Relaxed structures: F-43m ZnTe(100) on Amm2 La4O4Se3(100)

6 cells of ZnTe(100) on 4 of La4O4Se3(100), with [011] along [010]; the film is strained by +1.9% and −4.9% in the plane and +1.7% along its normal. The learned potential PET-MAD placed the film on the substrate, for up to three pairs of terminations. DFT then relaxed up to 6 Å on each side of the interface, with the rest of the substrate held and the rest of the film rigid, and the same atoms of each slab alone.

The strained slab of F-43m ZnTe(100) alone (36 Te and 36 Zn atoms), relaxed in r2SCAN+rVV10:
72
Lattice="-8.1841 0 0 -4.092 -13.1573 0 0 0 28.8" pbc="T T F"
Zn -8.457 -11.672 6.539
Zn -4.367 -7.286 6.536
Zn -8.459 -2.899 6.539
Te -4.358 -9.732 6.567
Te -8.454 -9.226 6.57
Te -8.453 -5.345 6.566
Te -4.362 -4.841 6.569
Te -4.359 -0.96 6.569
Te -0.271 -0.453 6.568
Zn -10.499 -9.482 8.247
Zn -6.406 -9.483 8.244
Zn -6.409 -5.095 8.246
Zn -2.314 -5.098 8.244
Zn -6.408 -0.712 8.243
Zn -2.315 -0.71 8.248
Te -10.488 -11.676 9.741
Te -6.419 -11.674 9.742
Te -6.398 -7.29 9.741
Te -2.325 -7.289 9.742
Te -6.419 -2.903 9.741
Te -2.305 -2.905 9.741
Zn -8.454 -11.678 11.356
Zn -4.362 -11.678 11.356
Zn -8.454 -7.292 11.356
Zn -4.362 -7.292 11.356
Zn -8.454 -2.906 11.356
Zn -4.362 -2.906 11.356
Te -8.454 -9.485 12.832
Te -4.362 -9.485 12.832
Te -8.454 -5.099 12.832
Te -4.362 -5.099 12.832
Te -4.362 -0.713 12.832
Te -0.27 -0.713 12.832
Zn -10.499 -9.485 14.449
Zn -6.407 -9.485 14.449
Zn -6.407 -5.099 14.449
Zn -2.315 -5.099 14.449
Zn -6.407 -0.713 14.449
Zn -2.315 -0.713 14.449
Te -10.5 -11.678 15.926
Te -6.408 -11.678 15.926
Te -6.408 -7.292 15.926
Te -2.316 -7.292 15.926
Te -6.408 -2.906 15.926
Te -2.316 -2.906 15.926
Zn -8.454 -11.678 17.543
Zn -4.362 -11.678 17.543
Zn -8.454 -7.292 17.543
Zn -4.362 -7.292 17.543
Zn -8.454 -2.906 17.543
Zn -4.362 -2.906 17.543
Te -8.455 -9.468 19.021
Te -4.365 -9.504 19.02
Te -8.457 -5.118 19.02
Te -4.363 -5.082 19.021
Te -4.365 -0.732 19.02
Te -0.271 -0.696 19.021
Zn -10.503 -9.484 20.654
Zn -6.41 -9.487 20.652
Zn -6.411 -5.098 20.654
Zn -2.318 -5.101 20.652
Zn -6.41 -0.716 20.652
Zn -2.318 -0.712 20.654
Te -10.157 -11.68 22.198
Te -6.762 -11.677 22.201
Te -6.065 -7.294 22.198
Te -2.67 -7.292 22.201
Te -6.762 -2.906 22.201
Te -1.973 -2.909 22.198
Zn -4.367 -11.67 22.264
Zn -8.459 -7.285 22.264
Zn -4.367 -2.899 22.264

The interface (48 La, 48 O, 36 Se, 36 Te and 36 Zn atoms), relaxed in r2SCAN+rVV10:
204
Lattice="-8.1841 0 0 -4.092 -13.1573 0 0 0 60.48" pbc="T T F"
Se -8.181 -8.927 6.809
Se -4.089 -8.927 6.809
O -8.185 -5.434 7.043
O -4.093 -5.434 7.043
La -10.234 -6.597 7.093
La -6.142 -6.597 7.093
La -10.232 -10.689 8.709
La -6.14 -10.689 8.709
O -8.183 -11.76 8.904
O -4.091 -11.76 8.904
O -6.139 -5.304 9.022
O -2.047 -5.304 9.022
La -8.188 -4.138 8.97
La -4.096 -4.138 8.97
Se -8.185 -8.402 9.613
Se -4.093 -8.402 9.613
Se -6.136 -1.778 9.718
Se -2.045 -1.778 9.718
La -8.185 -12.825 10.931
La -4.093 -12.825 10.931
O -10.231 -11.56 10.997
O -6.139 -11.56 10.997
La -6.139 -6.443 11.111
La -2.046 -6.443 11.111
O -8.187 -5.097 11.087
O -4.095 -5.097 11.087
Se -8.184 -8.444 12.245
Se -4.092 -8.444 12.245
Se -6.138 -1.865 12.245
Se -2.046 -1.865 12.245
O -8.184 -11.976 13.188
O -4.092 -11.976 13.188
La -10.23 -10.715 13.25
La -6.138 -10.715 13.25
O -6.138 -5.397 13.188
O -2.046 -5.397 13.188
La -8.184 -4.137 13.25
La -4.092 -4.137 13.25
O -10.23 -12.015 15.269
O -6.138 -12.015 15.269
Se -8.184 -9.078 15.269
Se -4.092 -9.078 15.269
La -6.138 -6.579 15.269
La -2.046 -6.579 15.269
O -8.184 -5.436 15.269
O -4.092 -5.436 15.269
Se -6.138 -2.5 15.269
Se -2.046 -2.5 15.269
La -4.092 0 15.269
La 0 0 15.269
O -8.184 -11.976 17.349
O -4.092 -11.976 17.349
La -10.23 -10.715 17.288
La -6.138 -10.715 17.288
O -6.138 -5.397 17.349
O -2.046 -5.397 17.349
La -8.184 -4.137 17.288
La -4.092 -4.137 17.288
Se -8.184 -8.444 18.293
Se -4.092 -8.444 18.293
Se -6.138 -1.865 18.293
Se -2.046 -1.865 18.293
La -8.184 -12.917 19.536
La -4.092 -12.917 19.536
O -10.23 -11.626 19.536
O -6.138 -11.626 19.536
La -6.138 -6.339 19.536
La -2.046 -6.339 19.536
O -8.184 -5.048 19.536
O -4.092 -5.048 19.536
Se -8.184 -8.444 20.78
Se -4.092 -8.444 20.78
Se -6.138 -1.865 20.78
Se -2.046 -1.865 20.78
O -8.184 -11.976 21.723
O -4.092 -11.976 21.723
O -6.138 -5.397 21.723
O -2.046 -5.397 21.723
La -10.23 -10.715 21.784
La -6.138 -10.715 21.784
La -8.184 -4.137 21.784
La -4.092 -4.137 21.784
O -10.23 -12.015 23.803
O -6.138 -12.015 23.803
Se -8.184 -9.078 23.803
Se -4.092 -9.078 23.803
La -6.138 -6.579 23.803
La -2.046 -6.579 23.803
O -8.184 -5.436 23.803
O -4.092 -5.436 23.803
Se -6.138 -2.5 23.803
Se -2.046 -2.5 23.803
La -4.092 0 23.803
La 0 0 23.803
La -10.23 -10.715 25.822
La -6.138 -10.715 25.822
La -8.184 -4.137 25.822
La -4.092 -4.137 25.822
O -8.184 -11.976 25.884
O -4.092 -11.976 25.884
O -6.138 -5.397 25.884
O -2.046 -5.397 25.884
Se -8.184 -8.496 26.895
Se -6.142 -1.872 26.853
Se -2.042 -1.872 26.854
Se -4.092 -8.577 27.189
La -8.184 -13.004 27.99
La -4.092 -13.005 27.968
O -10.216 -11.67 27.994
O -6.152 -11.67 27.994
O -8.184 -4.984 28.082
O -4.092 -4.993 28.086
La -6.141 -6.247 28.156
La -2.043 -6.247 28.156
Se -8.184 -8.343 29.385
Se -6.129 -1.817 29.468
Se -2.055 -1.817 29.47
Se -4.092 -8.26 29.627
O -4.092 -11.848 30.036
O -8.184 -11.868 30.11
La -10.236 -10.706 30.114
La -6.133 -10.706 30.114
O -6.152 -5.178 30.184
O -2.033 -5.178 30.184
La -8.184 -4.109 30.354
La -4.092 -4.137 30.378
O -10.266 -11.995 32.039
O -6.102 -11.995 32.039
La -8.184 -0.021 31.968
La -8.184 -13.085 32.09
Se -6.078 -2.363 32.228
Se -2.105 -2.363 32.23
Te -4.089 -6.099 34.503
Te -8.181 -10.502 34.564
Te -8.178 -2.059 34.741
Zn -9.726 -10.422 36.542
Zn -6.635 -10.422 36.542
Zn -5.606 -6.019 36.485
Zn -2.572 -6.02 36.485
Zn -6.633 -1.667 36.655
Zn -1.542 -1.667 36.654
Te -10.224 -8.227 37.903
Te -6.137 -8.227 37.902
Te -10.218 -12.599 37.954
Te -6.142 -12.6 37.953
Te -6.105 -3.904 37.976
Te -2.071 -3.904 37.975
Zn -8.18 -12.656 39.587
Zn -4.088 -12.626 39.579
Zn -4.089 -8.28 39.552
Zn -8.18 -8.243 39.558
Zn -8.181 -3.908 39.562
Zn -4.088 -3.878 39.606
Te -8.18 -10.457 41.045
Te -4.088 -10.457 41.045
Te -8.18 -6.071 41.045
Te -4.088 -6.071 41.045
Te -8.18 -1.685 41.045
Te -4.088 -1.685 41.045
Zn -10.226 -10.457 42.662
Zn -6.134 -10.457 42.662
Zn -6.134 -6.071 42.662
Zn -2.042 -6.071 42.662
Zn -6.134 -1.686 42.662
Zn -2.042 -1.686 42.662
Te -10.226 -12.65 44.139
Te -6.134 -12.65 44.139
Te -10.226 -8.264 44.139
Te -6.134 -8.264 44.139
Te -6.134 -3.878 44.139
Te -2.042 -3.878 44.139
Zn -8.18 -12.65 45.756
Zn -4.088 -12.65 45.756
Zn -8.18 -8.264 45.756
Zn -4.088 -8.264 45.756
Zn -8.18 -3.878 45.756
Zn -4.088 -3.878 45.756
Te -8.18 -10.457 47.232
Te -4.088 -10.457 47.232
Te -8.18 -6.071 47.232
Te -4.088 -6.071 47.232
Te -8.18 -1.685 47.232
Te -4.088 -1.685 47.232
Zn -10.201 -10.459 48.844
Zn -6.159 -10.453 48.843
Zn -6.109 -6.073 48.844
Zn -2.067 -6.067 48.843
Zn -6.159 -1.682 48.843
Zn -2.017 -1.687 48.844
Te -10.226 -12.65 50.339
Te -6.138 -12.649 50.33
Te -10.23 -8.263 50.33
Te -6.134 -8.264 50.339
Te -6.138 -3.878 50.33
Te -2.042 -3.879 50.339
Zn -4.093 -12.04 51.82
Zn -4.084 -8.886 51.825
Zn -8.185 -7.654 51.82
Zn -8.177 -4.5 51.825
Zn -4.093 -3.269 51.82
Zn -4.084 -0.114 51.825
Te -4.104 -10.468 53.74
Te -8.197 -6.082 53.74
Te -4.104 -1.696 53.74

The strained slab of F-43m ZnTe(100) alone (36 Te and 36 Zn atoms), relaxed in r2SCAN+rVV10:
72
Lattice="-8.1841 0 0 -4.092 -13.1573 0 0 0 33.6" pbc="T T F"
Te -8.179 -10.442 7.217
Te -4.088 -6.057 7.217
Te -8.179 -1.672 7.218
Zn -9.707 -10.429 9.178
Zn -6.653 -10.429 9.18
Zn -5.615 -6.043 9.178
Zn -2.562 -6.043 9.18
Zn -6.652 -1.657 9.18
Zn -1.523 -1.658 9.179
Te -10.227 -12.623 10.57
Te -6.133 -12.623 10.569
Te -10.225 -8.238 10.569
Te -6.135 -8.237 10.57
Te -6.133 -3.852 10.569
Te -2.042 -3.852 10.57
Zn -8.18 -12.645 12.197
Zn -4.088 -12.61 12.199
Zn -4.088 -8.259 12.197
Zn -8.18 -8.224 12.199
Zn -8.18 -3.873 12.197
Zn -4.088 -3.838 12.199
Te -8.178 -10.434 13.667
Te -4.087 -10.434 13.667
Te -8.178 -6.048 13.667
Te -4.087 -6.048 13.667
Te -8.178 -1.663 13.667
Te -4.087 -1.663 13.667
Zn -10.224 -10.434 15.284
Zn -6.132 -10.434 15.284
Zn -6.132 -6.049 15.284
Zn -2.04 -6.049 15.284
Zn -6.132 -1.663 15.284
Zn -2.04 -1.663 15.284
Te -10.225 -12.627 16.76
Te -6.133 -12.627 16.76
Te -10.225 -8.241 16.76
Te -6.133 -8.241 16.76
Te -6.133 -3.856 16.76
Te -2.041 -3.856 16.76
Zn -8.178 -12.627 18.377
Zn -4.086 -12.627 18.377
Zn -8.178 -8.242 18.377
Zn -4.086 -8.242 18.377
Zn -8.178 -3.856 18.377
Zn -4.086 -3.856 18.377
Te -8.178 -10.434 19.853
Te -4.087 -10.434 19.853
Te -8.178 -6.048 19.853
Te -4.087 -6.048 19.853
Te -8.178 -1.663 19.853
Te -4.087 -1.663 19.853
Zn -10.199 -10.436 21.466
Zn -6.157 -10.43 21.464
Zn -6.107 -6.05 21.466
Zn -2.065 -6.045 21.464
Zn -6.157 -1.659 21.464
Zn -2.015 -1.664 21.466
Te -10.225 -12.627 22.96
Te -6.136 -12.627 22.951
Te -10.228 -8.241 22.951
Te -6.133 -8.242 22.96
Te -6.136 -3.855 22.951
Te -2.041 -3.856 22.96
Zn -4.092 -12.017 24.441
Zn -4.083 -8.863 24.447
Zn -8.184 -7.632 24.441
Zn -8.175 -4.478 24.447
Zn -4.092 -3.246 24.441
Zn -4.083 -0.092 24.447
Te -4.103 -10.445 26.361
Te -8.195 -6.059 26.361
Te -4.103 -1.674 26.361
